Relaxed structures: P-3m1 SnSe2(0001) on Fm-3m CaF2(111)

1 cell of SnSe2(0001) on 1 of CaF2(111), with [2-1-10] along [10-1]; the film is strained by +0.1% and +0.1% in the plane and −0.1% along its normal. The learned potential PET-MAD placed the film on the substrate, for up to three pairs of terminations. DFT then relaxed up to 6 Å on each side of the interface, with the rest of the substrate held and the rest of the film rigid, and the same atoms of each slab alone.

The interface (6 Ca, 12 F, 8 Se and 4 Sn atoms), relaxed in r2SCAN+rVV10:
30
Lattice="3.8374 0 0 -1.9187 3.3233 0 0 0 56" pbc="T T F"
F 0.004 0.002 7.226
Ca 1.921 1.106 8.035
F 0.004 2.216 8.825
F 1.919 1.107 10.367
Ca -0.004 2.215 11.151
F 1.919 3.322 11.94
F 0 2.216 13.511
Ca 0 0 14.294
F 1.919 1.108 15.078
F 0 0 16.644
Ca 1.919 1.108 17.428
F 0 2.216 18.211
F 1.916 1.109 19.777
Ca -0.004 2.218 20.56
F 3.833 0.002 21.347
F -0.007 2.219 22.894
Ca 3.83 0.004 23.681
F 1.911 1.112 24.474
Se 3.803 0.011 27.068
Sn 1.885 1.119 28.628
Se -0.034 2.227 30.199
Se 3.794 0.019 33.25
Sn 1.875 1.127 34.825
Se -0.044 2.235 36.399
Se 3.794 0.019 39.466
Sn 1.875 1.127 41.04
Se -0.044 2.235 42.615
Se 3.799 0.022 45.646
Sn 1.883 1.13 47.219
Se -0.036 2.24 48.786

The strained slab of P-3m1 SnSe2(0001) alone (8 Se and 4 Sn atoms), relaxed in r2SCAN+rVV10:
12
Lattice="3.8374 0 0 -1.9187 3.3233 0 0 0 35.84" pbc="T T F"
Se 3.791 0.021 7.067
Sn 1.874 1.13 8.633
Se -0.045 2.236 10.206
Se 3.787 0.024 13.237
Sn 1.869 1.132 14.812
Se -0.05 2.239 16.386
Se 3.787 0.024 19.453
Sn 1.869 1.132 21.027
Se -0.05 2.239 22.602
Se 3.792 0.027 25.633
Sn 1.876 1.135 27.206
Se -0.043 2.245 28.773
